Relaxed structures: Fm-3m Au(110) on P21/c TlAsS2(001)

12 cells of Au(110) on 2 of TlAsS2(001), with [1-10] along [010]; the film is strained by −1.0% and −2.3% in the plane and +2.6% along its normal. The learned potential PET-MAD placed the film on the substrate, for up to three pairs of terminations. DFT then relaxed up to 6 Å on each side of the interface, with the rest of the substrate held and the rest of the film rigid, and the same atoms of each slab alone.

The interface (As32Au96S64Tl32), relaxed in r2SCAN+rVV10:
224
Lattice="0 11.3571 0 -12.2167 0 0 0 0 48" pbc="T T F"
Tl -7.015 9.481 6.733
Tl -0.906 9.481 6.733
Tl -10.259 6.407 7.134
Tl -4.151 6.407 7.134
S -10.162 9.422 7.488
S -4.054 9.422 7.488
As -9.111 1.173 7.688
As -3.002 1.173 7.688
S -6.935 0.839 7.762
S -0.827 0.839 7.762
S -9.2 3.429 8.072
S -3.091 3.429 8.072
S -7.188 6.226 8.101
S -1.08 6.226 8.101
As -6.943 3.897 8.29
As -0.835 3.897 8.29
As -9.913 9.609 9.651
As -3.805 9.609 9.651
S -9.702 0.56 9.867
S -3.594 0.56 9.867
S -7.659 9.102 9.886
S -1.551 9.102 9.886
S -9.957 6.428 10.132
S -3.849 6.428 10.132
As -7.794 6.805 10.261
As -1.686 6.805 10.261
S -6.682 3.759 10.457
S -0.573 3.759 10.457
Tl -6.63 0.82 10.768
Tl -0.522 0.82 10.768
Tl -9.858 3.651 11.315
Tl -3.749 3.651 11.315
Tl -11.49 7.809 12.627
Tl -5.382 7.809 12.627
Tl -8.738 10.733 13.202
Tl -2.63 10.733 13.202
S -8.555 7.803 13.471
S -2.447 7.803 13.471
As -7.4 4.686 13.617
As -1.292 4.686 13.617
S -11.342 5.039 13.789
S -5.234 5.039 13.789
S -7.569 2.408 13.991
S -1.461 2.408 13.991
S -11.759 10.925 14.181
S -5.65 10.925 14.181
As -11.445 1.879 14.333
As -5.337 1.879 14.333
As -8.357 7.557 15.631
As -2.249 7.557 15.631
S -8.044 5.246 15.782
S -1.935 5.246 15.782
S -6.125 8.087 15.973
S -0.017 8.087 15.973
S -8.46 10.718 16.174
S -2.352 10.718 16.174
As -6.294 10.365 16.347
As -0.186 10.365 16.347
S -11.248 2.125 16.492
S -5.139 2.125 16.492
Tl -11.065 5.054 16.762
Tl -4.956 5.054 16.762
Tl -8.312 2.131 17.337
Tl -2.204 2.131 17.337
Tl -9.973 9.226 18.588
Tl -3.865 9.226 18.588
Tl -7.221 6.303 19.163
Tl -1.112 6.303 19.163
S -7.038 9.232 19.432
S -0.929 9.232 19.432
As -11.991 0.992 19.578
As -5.883 0.992 19.578
S -9.825 0.639 19.75
S -3.717 0.639 19.75
S -12.16 3.27 19.952
S -6.052 3.27 19.952
S -10.242 6.111 20.142
S -4.133 6.111 20.142
As -9.928 3.8 20.294
As -3.82 3.8 20.294
As -6.84 9.478 21.592
As -0.732 9.478 21.592
S -6.527 0.432 21.743
S -0.418 0.432 21.743
S -10.716 8.949 21.933
S -4.608 8.949 21.933
S -6.943 6.318 22.136
S -0.835 6.318 22.136
As -10.885 6.671 22.308
As -4.777 6.671 22.308
S -9.731 3.554 22.453
S -3.622 3.554 22.453
Tl -9.547 0.624 22.723
Tl -3.439 0.624 22.723
Tl -6.795 3.548 23.297
Tl -0.687 3.548 23.297
Tl -8.324 7.832 24.583
Tl -2.149 7.62 24.739
Tl -5.657 10.512 25.1
Tl -11.829 10.554 25.233
S -5.309 7.583 25.512
As -4.325 4.545 25.593
S -10.74 2.42 25.749
As -10.595 4.817 25.703
S -8.408 5.05 25.654
S -4.545 2.234 25.789
S -2.153 4.856 25.788
S -11.382 7.754 25.917
As -8.542 1.706 26.04
S -2.674 10.679 26.073
S -8.836 10.852 26.051
As -2.34 1.567 26.187
As -5.42 7.31 27.681
S -4.989 4.985 27.795
S -11.019 5.146 28.048
S -5.689 10.398 28.025
As -11.157 7.485 28.127
S -8.348 2.001 28.333
S -2.119 1.83 28.368
Tl -7.979 4.878 28.394
S -3.26 7.891 28.425
S -8.847 8.047 28.405
As -3.539 10.245 28.472
S -11.329 10.548 28.548
Tl -11.315 2.127 28.587
As -9.061 10.416 28.58
Tl -5.492 1.889 28.789
Tl -1.942 4.758 28.823
Au -12.017 7.709 30.798
Au -3.86 7.728 30.829
Au -8.016 7.758 30.788
Au -11.962 4.932 30.906
Au -12.027 10.572 30.875
Au -8.041 10.604 30.921
Au -8.013 2.078 30.97
Au -3.765 2.084 31.003
Au -3.948 4.901 30.964
Au -3.835 10.587 30.984
Au -7.942 4.914 31.094
Au -12.054 2.116 31.18
Au -5.918 6.4 32.249
Au -5.954 9.178 32.198
Au -5.924 0.639 32.261
Au -5.901 3.464 32.337
Au -1.82 6.34 32.284
Au -10.01 6.359 32.319
Au -1.785 9.141 32.27
Au -10.023 9.152 32.336
Au -9.995 0.65 32.383
Au -1.825 0.62 32.378
Au -9.983 3.523 32.395
Au -1.858 3.553 32.385
Au -3.872 7.774 33.735
Au -12.03 7.749 33.832
Au -7.946 7.767 33.761
Au -12.026 10.582 33.812
Au -7.923 10.587 33.826
Au -3.907 10.583 33.837
Au -7.929 2.079 33.86
Au -3.879 2.07 33.878
Au -12.034 4.926 33.869
Au -7.921 4.941 33.888
Au -3.905 4.946 33.858
Au -12.025 2.079 33.95
Au -9.97 0.646 35.322
Au -1.853 0.64 35.333
Au -5.917 0.652 35.312
Au -9.974 3.512 35.333
Au -5.909 3.506 35.325
Au -1.858 3.513 35.335
Au -9.979 6.354 35.306
Au -5.906 6.369 35.304
Au -1.86 6.357 35.307
Au -9.978 9.178 35.309
Au -5.911 9.164 35.299
Au -1.856 9.174 35.298
Au -12.024 2.083 36.796
Au -7.951 2.083 36.796
Au -3.879 2.083 36.796
Au -12.024 4.923 36.796
Au -7.951 4.923 36.796
Au -3.879 4.923 36.796
Au -12.024 7.762 36.796
Au -7.951 7.762 36.796
Au -3.879 7.762 36.796
Au -12.024 10.601 36.796
Au -7.951 10.601 36.796
Au -3.879 10.601 36.796
Au -9.988 0.667 38.263
Au -5.916 0.667 38.263
Au -1.843 0.667 38.263
Au -9.988 3.506 38.263
Au -5.916 3.506 38.263
Au -1.843 3.506 38.263
Au -9.988 6.346 38.263
Au -5.916 6.346 38.263
Au -1.843 6.346 38.263
Au -9.988 9.185 38.263
Au -5.916 9.185 38.263
Au -1.843 9.185 38.263
Au -12.022 2.084 39.854
Au -7.95 2.084 39.854
Au -3.878 2.084 39.854
Au -12.022 4.924 39.854
Au -7.95 4.924 39.854
Au -3.878 4.924 39.854
Au -12.022 7.763 39.854
Au -7.95 7.763 39.854
Au -3.878 7.763 39.854
Au -12.022 10.602 39.854
Au -7.95 10.602 39.854
Au -3.878 10.602 39.854
Au -9.983 0.664 41.187
Au -5.911 0.664 41.187
Au -1.839 0.664 41.187
Au -9.983 3.503 41.187
Au -5.911 3.503 41.187
Au -1.839 3.503 41.187
Au -9.983 6.343 41.187
Au -5.911 6.343 41.187
Au -1.839 6.343 41.187
Au -9.983 9.182 41.187
Au -5.911 9.182 41.187
Au -1.839 9.182 41.187

The strained slab of Fm-3m Au(110) alone (Au96), relaxed in r2SCAN+rVV10:
96
Lattice="0 11.3571 0 -12.2167 0 0 0 0 24" pbc="T T F"
Au -12.018 2.086 6.941
Au -7.945 2.086 6.941
Au -3.873 2.086 6.941
Au -12.018 4.925 6.941
Au -7.945 4.925 6.941
Au -3.873 4.925 6.941
Au -12.018 7.764 6.941
Au -7.945 7.764 6.941
Au -3.873 7.764 6.941
Au -12.018 10.604 6.941
Au -7.945 10.604 6.941
Au -3.873 10.604 6.941
Au -9.982 0.666 8.252
Au -5.909 0.666 8.252
Au -1.837 0.666 8.252
Au -9.982 3.506 8.252
Au -5.909 3.506 8.252
Au -1.837 3.506 8.252
Au -9.982 6.345 8.252
Au -5.909 6.345 8.252
Au -1.837 6.345 8.252
Au -9.982 9.184 8.252
Au -5.909 9.184 8.252
Au -1.837 9.184 8.252
Au -12.018 2.086 9.82
Au -7.946 2.086 9.82
Au -3.874 2.086 9.82
Au -12.018 4.925 9.82
Au -7.946 4.925 9.82
Au -3.874 4.925 9.82
Au -12.018 7.764 9.82
Au -7.946 7.764 9.82
Au -3.874 7.764 9.82
Au -12.018 10.604 9.82
Au -7.946 10.604 9.82
Au -3.874 10.604 9.82
Au -9.982 0.666 11.268
Au -5.91 0.666 11.268
Au -1.838 0.666 11.268
Au -9.982 3.505 11.268
Au -5.91 3.505 11.268
Au -1.838 3.505 11.268
Au -9.982 6.345 11.268
Au -5.91 6.345 11.268
Au -1.838 6.345 11.268
Au -9.982 9.184 11.268
Au -5.91 9.184 11.268
Au -1.838 9.184 11.268
Au -12.018 2.086 12.759
Au -7.946 2.086 12.759
Au -3.874 2.086 12.759
Au -12.018 4.925 12.759
Au -7.946 4.925 12.759
Au -3.874 4.925 12.759
Au -12.018 7.764 12.759
Au -7.946 7.764 12.759
Au -3.874 7.764 12.759
Au -12.018 10.604 12.759
Au -7.946 10.604 12.759
Au -3.874 10.604 12.759
Au -9.983 0.669 14.226
Au -5.911 0.669 14.226
Au -1.838 0.669 14.226
Au -9.983 3.509 14.226
Au -5.911 3.509 14.226
Au -1.838 3.509 14.226
Au -9.983 6.348 14.226
Au -5.911 6.348 14.226
Au -1.838 6.348 14.226
Au -9.983 9.187 14.226
Au -5.911 9.187 14.226
Au -1.838 9.187 14.226
Au -12.017 2.087 15.817
Au -7.945 2.087 15.817
Au -3.873 2.087 15.817
Au -12.017 4.926 15.817
Au -7.945 4.926 15.817
Au -3.873 4.926 15.817
Au -12.017 7.765 15.817
Au -7.945 7.765 15.817
Au -3.873 7.765 15.817
Au -12.017 10.604 15.817
Au -7.945 10.604 15.817
Au -3.873 10.604 15.817
Au -9.978 0.666 17.149
Au -5.906 0.666 17.149
Au -1.834 0.666 17.149
Au -9.978 3.506 17.149
Au -5.906 3.506 17.149
Au -1.834 3.506 17.149
Au -9.978 6.345 17.149
Au -5.906 6.345 17.149
Au -1.834 6.345 17.149
Au -9.978 9.184 17.149
Au -5.906 9.184 17.149
Au -1.834 9.184 17.149
